Relaxed structures: Fd-3m Pd13Te3(100) on Cmcm BaPd(010)

1 cell of Pd13Te3(100) on 4 of BaPd(010), with [01-1] along [100]; the film is strained by +2.3% and −2.5% in the plane and +0.5% along its normal. The learned potential PET-MAD placed the film on the substrate, for up to three pairs of terminations. DFT then relaxed up to 6 Å on each side of the interface, with the rest of the substrate held and the rest of the film rigid, and the same atoms of each slab alone.

The interface (16 Ba, 68 Pd and 12 Te atoms), relaxed in r2SCAN+rVV10:
96
Lattice="8.7894 0 0 0 9.2219 0 0 0 36" pbc="T T F"
Ba 2.198 1.16 6.507
Ba 6.592 1.16 6.507
Ba 2.198 5.771 6.507
Ba 6.592 5.771 6.507
Pd 4.391 3.467 7.486
Pd 8.786 3.467 7.486
Pd 4.391 8.078 7.486
Pd 8.786 8.078 7.486
Pd 0.003 1.16 8.987
Pd 4.398 1.16 8.987
Pd 0.003 5.771 8.987
Pd 4.398 5.771 8.987
Ba 2.195 3.462 9.826
Ba 6.59 3.462 9.826
Ba 2.195 8.073 9.826
Ba 6.59 8.073 9.826
Ba 0.022 1.143 12.348
Ba 4.383 1.142 12.338
Ba 0.008 5.753 12.333
Ba 4.402 5.769 12.352
Pd 2.196 3.426 13.119
Pd 6.609 3.487 13.108
Pd 6.595 8.012 13.124
Pd 2.215 8.098 13.089
Pd 6.595 1.137 14.39
Pd 2.212 5.771 14.423
Pd 2.203 1.143 14.559
Pd 6.59 5.74 14.601
Ba 4.378 3.357 15.836
Ba 0.088 8.043 15.798
Ba 0.029 3.399 15.888
Ba 4.361 8.176 15.97
Pd 6.673 1.129 16.987
Pd 2.273 5.768 17.02
Pd 2.155 1.197 17.2
Te 6.585 5.724 17.217
Pd 6.392 3.442 18.441
Pd 8.788 5.965 18.505
Pd 4.512 1.152 18.62
Pd 2.224 8.024 18.594
Te 8.652 0.799 18.698
Te 2.271 3.668 18.669
Pd 4.442 5.961 18.712
Pd 6.585 8.045 18.666
Pd 2.113 1.312 20.042
Pd 8.763 3.429 19.993
Pd 2.103 5.767 20.126
Te 4.362 8.223 20.122
Pd 4.326 3.497 20.234
Pd 6.653 1.322 20.28
Pd 6.707 5.673 20.317
Pd 0.064 8.019 20.298
Pd 6.517 8.109 21.641
Te 6.569 3.508 21.699
Pd 4.273 1.115 21.755
Pd 4.302 5.96 21.751
Pd 2.292 8.115 21.826
Pd 0.075 1.09 21.871
Pd 2.125 3.532 21.9
Pd 0.078 5.842 21.86
Pd 4.542 3.529 23.239
Pd 8.589 3.493 23.236
Te 2.169 1.211 23.352
Pd 6.565 1.206 23.354
Te 2.17 5.822 23.353
Pd 6.566 5.818 23.353
Pd 4.542 8.141 23.466
Pd 8.588 8.104 23.47
Pd 2.168 8.246 24.771
Pd 0.052 1.319 24.922
Pd 4.287 1.346 24.92
Pd 2.178 3.535 24.878
Pd 0.139 5.67 24.971
Pd 4.198 5.704 24.97
Te 6.557 7.957 24.991
Pd 6.571 3.351 25.07
Pd 6.565 5.74 26.31
Pd 6.561 0.864 26.401
Pd 8.763 8.129 26.51
Pd 4.353 8.154 26.517
Pd 2.17 1.321 26.635
Te 4.377 3.501 26.614
Te 8.772 3.47 26.621
Pd 2.166 6.383 26.731
Pd 2.178 3.913 27.922
Pd 4.494 5.674 28.049
Pd 8.633 5.653 28.046
Pd 4.456 1.344 28.123
Pd 8.665 1.312 28.126
Pd 6.572 3.297 28.062
Pd 6.561 7.672 28.112
Te 2.154 8.544 28.218
Pd 2.17 6.224 29.471
Pd 0.003 8.038 29.472
Pd 4.32 8.063 29.459
Te 6.553 0.608 29.575

The strained slab of Fd-3m Pd13Te3(100) alone (52 Pd and 12 Te atoms), relaxed in r2SCAN+rVV10:
64
Lattice="8.7894 0 0 0 9.2219 0 0 0 25.6" pbc="T T F"
Te 6.573 5.156 6.547
Pd 2.186 1.584 6.708
Pd 0.004 3.374 6.677
Pd 4.348 3.41 6.694
Te 2.167 3.867 7.919
Pd 8.653 5.833 8.041
Pd 4.536 1.038 8.115
Pd 8.627 1.012 8.117
Pd 6.577 3.057 8.085
Pd 4.51 5.868 8.052
Pd 6.592 7.882 8.056
Pd 2.199 8.489 8.23
Pd 2.186 1.717 9.457
Pd 2.187 5.851 9.493
Te 8.778 8.027 9.491
Te 4.41 8.061 9.499
Pd 0.007 3.466 9.662
Pd 4.355 3.494 9.661
Pd 6.582 5.404 9.785
Pd 6.582 1.077 9.855
Pd 6.591 7.907 11.064
Pd 0.152 0.999 11.191
Pd 4.22 1.036 11.191
Te 6.577 3.268 11.184
Pd 0.085 5.884 11.228
Pd 4.291 5.913 11.227
Pd 2.194 8.072 11.244
Pd 2.186 3.6 11.381
Pd 4.559 3.489 12.694
Pd 8.607 3.453 12.691
Te 2.187 1.17 12.807
Pd 6.583 1.165 12.809
Te 2.188 5.781 12.808
Pd 6.584 5.777 12.807
Pd 4.559 8.1 12.921
Pd 8.606 8.064 12.925
Pd 2.186 8.205 14.226
Pd 2.196 3.495 14.333
Pd 0.07 1.278 14.377
Pd 4.306 1.305 14.375
Pd 0.157 5.63 14.426
Pd 4.216 5.663 14.425
Te 6.575 7.916 14.446
Pd 6.589 3.31 14.525
Pd 6.583 5.699 15.765
Pd 6.579 0.823 15.856
Pd 4.371 8.113 15.972
Pd 8.781 8.089 15.965
Pd 2.188 1.28 16.09
Te 0 3.429 16.076
Te 4.395 3.46 16.069
Pd 2.184 6.342 16.186
Pd 2.196 3.872 17.377
Pd 6.59 3.257 17.517
Pd 4.512 5.633 17.504
Pd 8.651 5.612 17.501
Pd 4.474 1.303 17.578
Pd 8.684 1.272 17.581
Pd 6.579 7.631 17.567
Te 2.172 8.503 17.673
Pd 2.188 6.184 18.926
Pd 0.021 7.997 18.927
Pd 4.338 8.023 18.914
Te 6.571 0.568 19.03

The interface (16 Ba, 68 Pd and 12 Te atoms), relaxed in r2SCAN+rVV10:
96
Lattice="8.7894 0 0 0 9.2219 0 0 0 35.84" pbc="T T F"
Ba 2.198 1.16 6.836
Ba 6.592 1.16 6.836
Ba 2.198 5.771 6.836
Ba 6.592 5.771 6.836
Pd 4.391 3.467 7.816
Pd 8.786 3.467 7.816
Pd 4.391 8.078 7.816
Pd 8.786 8.078 7.816
Pd 0.003 1.16 9.317
Pd 4.398 1.16 9.317
Pd 0.003 5.771 9.317
Pd 4.398 5.771 9.317
Ba 2.195 3.462 10.156
Ba 6.59 3.462 10.156
Ba 2.195 8.073 10.156
Ba 6.59 8.073 10.156
Ba 0.048 1.156 12.568
Ba 4.345 1.155 12.573
Ba 4.343 5.767 12.731
Ba 0.051 5.766 12.792
Pd 2.187 3.573 13.534
Pd 6.601 3.763 13.541
Pd 6.6 7.772 13.539
Pd 2.189 7.959 13.535
Pd 6.585 1.156 14.434
Pd 2.276 1.155 14.909
Pd 2.144 5.768 15.726
Ba 4.425 3.484 15.847
Pd 6.656 5.767 15.78
Ba 8.754 3.333 15.886
Ba 4.427 8.052 15.85
Ba 8.756 8.198 15.881
Pd 6.183 1.163 17.046
Te 2.486 1.156 17.621
Pd 6.613 3.675 18.045
Pd 2.124 3.911 17.987
Pd 8.731 5.769 17.964
Pd 2.124 7.624 17.99
Pd 6.622 7.878 18.046
Pd 8.735 1.147 18.098
Pd 4.331 5.768 18.065
Pd 4.318 2.58 18.997
Pd 4.319 8.96 18.999
Te 6.535 5.776 19.489
Pd 6.591 1.165 19.673
Pd 8.777 3.355 19.697
Pd 8.781 8.173 19.709
Te 2.149 5.765 19.765
Te 0.076 1.157 21.039
Pd 2.419 3.398 20.969
Pd 6.302 3.542 20.998
Pd 8.688 5.762 20.991
Pd 6.298 8.009 20.994
Pd 2.424 8.126 20.974
Pd 4.409 5.771 21.151
Pd 4.366 1.159 21.365
Pd 6.809 1.162 22.54
Pd 2.011 1.15 22.618
Pd 8.754 3.448 22.623
Pd 8.76 8.083 22.624
Te 4.349 3.495 22.727
Te 4.353 8.044 22.729
Pd 1.985 5.748 22.794
Pd 6.728 5.784 22.79
Pd 4.357 5.77 24.122
Pd 4.357 1.159 24.255
Pd 2.271 3.338 24.282
Pd 6.436 3.348 24.284
Te 8.749 5.768 24.3
Pd 2.277 8.187 24.286
Pd 6.443 8.196 24.282
Pd 8.753 1.159 24.39
Pd 8.75 3.637 25.698
Pd 8.754 7.904 25.695
Te 2.104 1.154 25.875
Te 6.607 1.159 25.87
Pd 2.193 5.763 25.854
Pd 6.522 5.769 25.855
Pd 4.353 3.755 26.03
Pd 4.359 7.771 26.03
Pd 4.356 1.149 27.147
Pd 6.702 8.195 27.448
Pd 2.007 3.33 27.455
Pd 6.7 3.339 27.453
Pd 8.753 5.777 27.473
Pd 2.014 8.191 27.451
Pd 8.749 1.16 27.647
Te 4.355 5.759 27.677
Pd 4.354 3.369 28.864
Pd 2.186 5.761 28.922
Pd 6.53 5.768 28.92
Pd 4.36 8.146 28.864
Pd 2.564 1.146 29.073
Pd 6.157 1.151 29.066
Te 8.748 3.629 29.061
Te 8.75 7.934 29.058

The strained slab of Fd-3m Pd13Te3(100) alone (52 Pd and 12 Te atoms), relaxed in r2SCAN+rVV10:
64
Lattice="8.7894 0 0 0 9.2219 0 0 0 25.6" pbc="T T F"
Te 4.364 1.168 7.205
Pd 8.762 1.164 7.303
Pd 8.762 5.766 7.314
Pd 2.003 3.565 7.383
Pd 6.724 3.597 7.383
Pd 4.371 5.791 7.434
Pd 2.024 7.921 7.389
Pd 6.719 7.946 7.389
Pd 4.367 3.262 8.654
Te 2.145 5.742 8.728
Te 6.594 5.769 8.734
Pd 4.368 8.298 8.662
Pd 2.233 1.14 8.783
Pd 6.5 1.166 8.779
Pd 8.756 3.286 9.049
Pd 8.768 8.25 9.036
Pd 8.765 5.771 10.295
Te 8.761 1.152 10.419
Pd 2.311 3.533 10.414
Pd 6.421 3.556 10.418
Pd 4.367 5.767 10.412
Pd 2.311 7.968 10.416
Pd 6.427 7.995 10.412
Pd 4.368 1.165 10.572
Pd 2.014 1.145 11.901
Pd 6.72 1.163 11.904
Te 4.365 3.491 12.021
Pd 8.76 3.463 11.998
Te 4.369 8.05 12.015
Pd 8.766 8.072 11.998
Pd 1.996 5.747 12.115
Pd 6.739 5.783 12.111
Pd 4.368 5.769 13.443
Pd 4.367 1.158 13.576
Pd 2.282 3.337 13.603
Pd 6.447 3.347 13.605
Te 8.76 5.768 13.621
Pd 2.288 8.186 13.607
Pd 6.454 8.195 13.603
Pd 8.764 1.158 13.711
Pd 8.761 3.636 15.018
Pd 8.764 7.903 15.016
Te 2.115 1.153 15.195
Te 6.618 1.159 15.191
Pd 2.204 5.762 15.175
Pd 6.533 5.768 15.175
Pd 4.364 3.754 15.351
Pd 4.37 7.77 15.35
Pd 4.367 1.148 16.467
Pd 2.018 3.329 16.776
Pd 6.711 3.338 16.774
Pd 8.764 5.776 16.794
Pd 2.025 8.191 16.771
Pd 6.713 8.194 16.768
Pd 8.76 1.159 16.968
Te 4.366 5.759 16.997
Pd 4.365 3.368 18.184
Pd 2.196 5.76 18.242
Pd 6.541 5.767 18.24
Pd 4.371 8.146 18.185
Pd 2.575 1.145 18.393
Pd 6.168 1.15 18.386
Te 8.759 3.628 18.381
Te 8.761 7.933 18.379

The interface (16 Ba, 68 Pd and 12 Te atoms), relaxed in r2SCAN+rVV10:
96
Lattice="8.7894 0 0 0 9.2219 0 0 0 38.4" pbc="T T F"
Ba 2.198 1.16 7.645
Ba 6.592 1.16 7.645
Ba 2.198 5.771 7.645
Ba 6.592 5.771 7.645
Pd 4.391 3.467 8.625
Pd 8.786 3.467 8.625
Pd 4.391 8.078 8.625
Pd 8.786 8.078 8.625
Pd 0.003 1.16 10.126
Pd 4.398 1.16 10.126
Pd 0.003 5.771 10.126
Pd 4.398 5.771 10.126
Ba 2.195 3.462 10.964
Ba 6.59 3.462 10.964
Ba 2.195 8.073 10.964
Ba 6.59 8.073 10.964
Ba 8.689 5.726 13.41
Ba 4.287 1.144 13.566
Ba 0.066 1.188 13.702
Ba 4.54 5.843 13.735
Pd 2.137 3.67 14.08
Pd 6.525 8.262 14.136
Pd 2.197 8.058 14.199
Pd 6.573 3.485 14.328
Pd 6.601 1.235 15.826
Pd 2.234 5.847 15.761
Pd 1.907 0.478 16.281
Pd 6.326 5.022 16.515
Ba 8.39 7.448 16.533
Ba 3.817 3.045 16.72
Ba 0.298 3.442 16.939
Ba 4.692 8.472 17.356
Pd 8.308 0.616 17.867
Pd 6.419 2.585 18.185
Te 2.265 6.237 18.404
Pd 2.021 1.025 18.925
Pd 4.75 4.843 18.851
Te 7.242 5.311 19.226
Pd 2.14 4 19.625
Pd 0.159 7.588 19.567
Pd 4.242 2.251 19.808
Pd 8.689 2.359 19.931
Pd 6.516 0.448 19.993
Pd 4.214 7.174 20.006
Pd 6.429 3.283 20.926
Pd 6.615 6.935 21.125
Te 4.238 0.169 21.297
Te 8.762 0.165 21.414
Pd 8.745 4.769 21.35
Pd 2.002 6.638 21.439
Pd 4.202 4.738 21.48
Pd 2.095 2.24 21.596
Pd 2.138 9.043 22.803
Pd 6.474 0.022 22.899
Pd 4.532 2.301 22.877
Pd 8.428 2.37 22.876
Te 2.082 4.514 22.918
Pd 4.439 7.104 22.917
Pd 8.594 7.123 22.985
Pd 6.497 4.837 23.085
Pd 0.074 4.707 24.423
Pd 4.122 4.671 24.42
Pd 2.098 2.384 24.539
Te 6.491 2.388 24.536
Pd 2.099 6.996 24.537
Te 6.492 6.999 24.538
Pd 0.074 0.096 24.651
Pd 4.121 0.06 24.655
Pd 6.496 0.092 25.885
Te 2.098 0.121 26.085
Pd 6.5 4.708 26.058
Pd 4.499 2.501 26.225
Pd 4.483 6.838 26.167
Pd 8.505 6.882 26.179
Pd 8.467 2.548 26.256
Pd 2.088 4.676 26.27
Pd 2.075 2.195 27.537
Pd 2.111 7.18 27.472
Pd 4.211 0.039 27.563
Pd 8.784 0.064 27.615
Te 4.308 4.69 27.77
Te 8.665 4.769 27.821
Pd 6.463 7.695 28.01
Pd 6.454 1.56 28.155
Pd 6.465 4.162 29.08
Pd 2.129 4.59 29.229
Pd 4.106 6.843 29.167
Pd 4.185 2.452 29.253
Pd 0.2 7.001 29.289
Pd 2.228 0.038 29.446
Pd 8.757 2.282 29.358
Te 7.572 9.118 30.005
Pd 4.997 9.201 30.125
Pd 6.527 6.588 30.445
Pd 8.593 4.684 30.652
Te 2.123 2.312 30.81

The strained slab of Fd-3m Pd13Te3(100) alone (52 Pd and 12 Te atoms), relaxed in r2SCAN+rVV10:
64
Lattice="8.7894 0 0 0 9.2219 0 0 0 25.6" pbc="T T F"
Te 2.151 6.999 6.549
Pd 8.597 9.205 6.716
Pd 6.515 1.875 6.991
Pd 5.02 4.619 7.224
Te 7.572 4.385 7.306
Pd 0.335 2.379 7.943
Pd 2.238 4.712 7.887
Pd 8.746 6.759 7.875
Pd 2.15 0.047 8.052
Pd 4.193 7.047 8.127
Pd 4.059 2.299 8.159
Pd 6.507 8.687 8.303
Pd 6.483 6.139 9.184
Pd 6.503 3.053 9.364
Te 4.319 0.135 9.505
Te 8.698 0.234 9.508
Pd 0.014 4.655 9.699
Pd 4.207 4.67 9.771
Pd 2.019 6.881 9.761
Pd 2.091 2.625 9.917
Pd 2.111 0.12 11.046
Pd 8.421 7.197 11.022
Pd 4.485 7.149 11.089
Pd 6.482 0.132 11.217
Pd 4.495 2.28 11.158
Pd 8.499 2.305 11.188
Te 2.104 4.829 11.252
Pd 6.491 4.716 11.439
Pd 0.068 4.739 12.687
Pd 4.115 4.703 12.684
Pd 2.091 2.416 12.802
Te 6.484 2.42 12.8
Pd 2.092 7.028 12.8
Te 6.485 7.032 12.801
Pd 0.068 0.128 12.914
Pd 4.114 0.092 12.918
Pd 6.489 0.125 14.149
Te 2.091 0.153 14.349
Pd 6.493 4.74 14.322
Pd 4.476 6.871 14.431
Pd 8.498 6.914 14.443
Pd 4.492 2.533 14.489
Pd 8.46 2.58 14.519
Pd 2.081 4.708 14.534
Pd 2.104 7.212 15.735
Pd 4.205 0.071 15.826
Pd 2.068 2.227 15.801
Pd 8.777 0.096 15.878
Te 4.301 4.722 16.034
Te 8.658 4.801 16.084
Pd 6.456 7.727 16.274
Pd 6.447 1.592 16.419
Pd 6.458 4.194 17.343
Pd 4.099 6.875 17.431
Pd 4.178 2.484 17.516
Pd 2.122 4.622 17.493
Pd 8.751 2.314 17.621
Pd 0.193 7.033 17.553
Pd 2.221 0.07 17.709
Te 7.565 9.15 18.269
Pd 4.99 0.011 18.389
Pd 6.52 6.621 18.709
Pd 8.586 4.716 18.915
Te 2.116 2.345 19.074
